Relaxed structures: Pm-3m LaPb3(100) on Im-3m W(100)

2 cells of LaPb3(100) on 5 of W(100), with [01-1] along [02-1]; the film is strained by +1.5% and +1.5% in the plane and −2.0% along its normal. The learned potential PET-MAD placed the film on the substrate, for up to three pairs of terminations. DFT then relaxed up to 6 Å on each side of the interface, with the rest of the substrate held and the rest of the film rigid, and the same atoms of each slab alone.

The interface (6 La, 18 Pb and 40 W atoms), relaxed in r2SCAN+rVV10:
64
Lattice="3.1589 6.3177 0 -6.3177 3.1589 0 0 0 38.4" pbc="T T F"
W -1.573 1.579 6.7
W -4.732 4.738 6.7
W -1.573 4.738 6.7
W 1.586 4.738 6.7
W -1.573 7.897 6.7
W -6.315 3.159 8.095
W -3.156 3.159 8.095
W 0.002 3.159 8.095
W -3.156 6.318 8.095
W 0.002 6.318 8.095
W -1.579 1.58 9.745
W -4.738 4.738 9.745
W -1.579 4.738 9.745
W 1.58 4.738 9.745
W -1.579 7.897 9.745
W 0 0 11.289
W -3.159 3.159 11.289
W 0 3.159 11.289
W -3.159 6.318 11.289
W 0 6.318 11.289
W -1.577 1.577 12.885
W -4.738 4.739 12.887
W -1.582 4.742 12.885
W 1.577 4.736 12.885
W -1.576 7.9 12.885
W -3.156 3.161 14.448
W -0.003 3.157 14.447
W -3.161 6.321 14.448
W 0 6.318 14.45
W -3.157 9.473 14.448
W -1.583 1.569 16.055
W -4.739 4.738 16.053
W -1.577 4.75 16.055
W 1.568 4.742 16.055
W -1.569 7.894 16.055
W -0.044 3.141 17.529
W -3.116 3.178 17.529
W -3.178 6.361 17.529
W -3.141 9.434 17.529
W 0 6.318 17.597
Pb -1.273 1.49 19.573
Pb 1.489 4.433 19.573
Pb -1.885 4.83 19.572
Pb -1.489 8.203 19.572
La -4.735 4.739 22.117
La 0.002 6.317 22.12
Pb -1.577 3.159 22.297
Pb -3.156 7.897 22.298
Pb -0.787 0.789 24.577
Pb -3.945 2.368 24.577
Pb 0.793 3.947 24.577
Pb -2.366 5.527 24.577
Pb -1.576 3.158 26.989
La -4.735 4.737 26.989
La 0.003 6.317 26.989
Pb -3.156 7.896 26.989
Pb -0.79 0.797 29.39
Pb -3.943 2.372 29.388
Pb 0.795 3.952 29.388
Pb -2.369 5.535 29.39
La -4.737 4.74 31.594
La 0.001 6.32 31.594
Pb -1.577 3.155 31.842
Pb -3.156 7.894 31.842

The strained slab of Pm-3m LaPb3(100) alone (6 La and 18 Pb atoms), relaxed in r2SCAN+rVV10:
24
Lattice="3.1589 6.3177 0 -6.3177 3.1589 0 0 0 25.6" pbc="T T F"
Pb -3.949 2.374 6.546
Pb 0.789 3.953 6.547
Pb -2.369 5.531 6.55
Pb -0.79 0.793 6.551
Pb -1.579 3.163 8.765
Pb -3.159 7.901 8.765
La -4.739 4.743 9.307
La 0 6.322 9.307
Pb -0.789 0.794 11.665
Pb -3.948 2.373 11.665
Pb 0.79 3.952 11.665
Pb -2.369 5.532 11.665
Pb -1.579 3.163 14.077
La -4.738 4.742 14.077
La 0.001 6.322 14.077
Pb -3.158 7.901 14.077
Pb -0.792 0.801 16.478
Pb -3.946 2.377 16.477
Pb 0.792 3.957 16.477
Pb -2.372 5.54 16.478
La -4.74 4.745 18.682
La -0.001 6.325 18.682
Pb -1.579 3.16 18.93
Pb -3.159 7.899 18.93

The interface (6 La, 18 Pb and 40 W atoms), relaxed in r2SCAN+rVV10:
64
Lattice="3.1589 6.3177 0 -6.3177 3.1589 0 0 0 40.32" pbc="T T F"
W -1.573 1.579 7.375
W -4.732 4.738 7.375
W -1.573 4.738 7.375
W 1.586 4.738 7.375
W -1.573 7.897 7.375
W -6.315 3.159 8.77
W -3.156 3.159 8.77
W 0.002 3.159 8.77
W -3.156 6.318 8.77
W 0.002 6.318 8.77
W -1.579 1.58 10.421
W -4.738 4.738 10.421
W -1.579 4.738 10.421
W 1.58 4.738 10.421
W -1.579 7.897 10.421
W 0 0 11.964
W -3.159 3.159 11.964
W 0 3.159 11.964
W -3.159 6.318 11.964
W 0 6.318 11.964
W -1.584 1.576 13.562
W -4.733 4.742 13.562
W -1.574 4.736 13.565
W 1.58 4.739 13.565
W -1.584 7.9 13.565
W -3.158 3.159 15.125
W 0.006 3.159 15.13
W -3.152 6.328 15.124
W -0.005 6.308 15.125
W 3.154 6.318 15.13
W -1.595 1.573 16.731
W -4.721 4.745 16.73
W 1.58 4.738 16.74
W -1.582 4.719 16.751
W -1.575 7.917 16.75
W -0.026 0.11 18.236
W 0.032 3.052 18.236
W -3.104 6.313 18.204
W -0.052 6.319 18.205
W -3.159 3.158 18.258
Pb -1.862 1.329 20.28
Pb -4.462 4.989 20.278
La -0.87 4.5 20.644
La -2.317 8.141 20.639
Pb -0.021 1.59 23.036
Pb -3.181 3.176 23.097
Pb 1.565 4.747 23.105
Pb -1.596 6.328 23.259
La -0.807 3.961 25.635
Pb -3.965 5.54 25.635
Pb 0.773 7.12 25.635
La -2.386 8.699 25.635
Pb -0.017 1.592 28.047
Pb -3.176 3.171 28.047
Pb 1.562 4.751 28.047
Pb -1.596 6.33 28.047
La -0.811 3.957 30.346
La -2.39 8.695 30.346
Pb -3.964 5.534 30.816
Pb 0.775 7.113 30.816
Pb -0.013 1.596 33.044
Pb -3.179 3.158 33.043
Pb 1.559 4.737 33.043
Pb -1.593 6.335 33.044

The strained slab of Pm-3m LaPb3(100) alone (6 La and 18 Pb atoms), relaxed in r2SCAN+rVV10:
24
Lattice="3.1589 6.3177 0 -6.3177 3.1589 0 0 0 25.6" pbc="T T F"
Pb -3.961 5.545 6.584
Pb 0.776 7.125 6.584
La -0.803 3.966 6.82
La -2.383 8.704 6.82
Pb -0.014 1.596 9.015
Pb -3.172 3.175 9.015
Pb 1.566 4.756 9.015
Pb -1.595 6.334 9.015
La -0.802 3.964 11.51
Pb -3.96 5.544 11.51
Pb 0.778 7.123 11.51
La -2.381 8.703 11.51
Pb -0.012 1.595 13.922
Pb -3.171 3.175 13.922
Pb 1.567 4.754 13.922
Pb -1.591 6.334 13.922
La -0.806 3.96 16.221
La -2.385 8.698 16.221
Pb -3.959 5.537 16.691
Pb 0.78 7.117 16.691
Pb -0.008 1.6 18.92
Pb -3.174 3.161 18.918
Pb 1.564 4.741 18.918
Pb -1.588 6.338 18.92
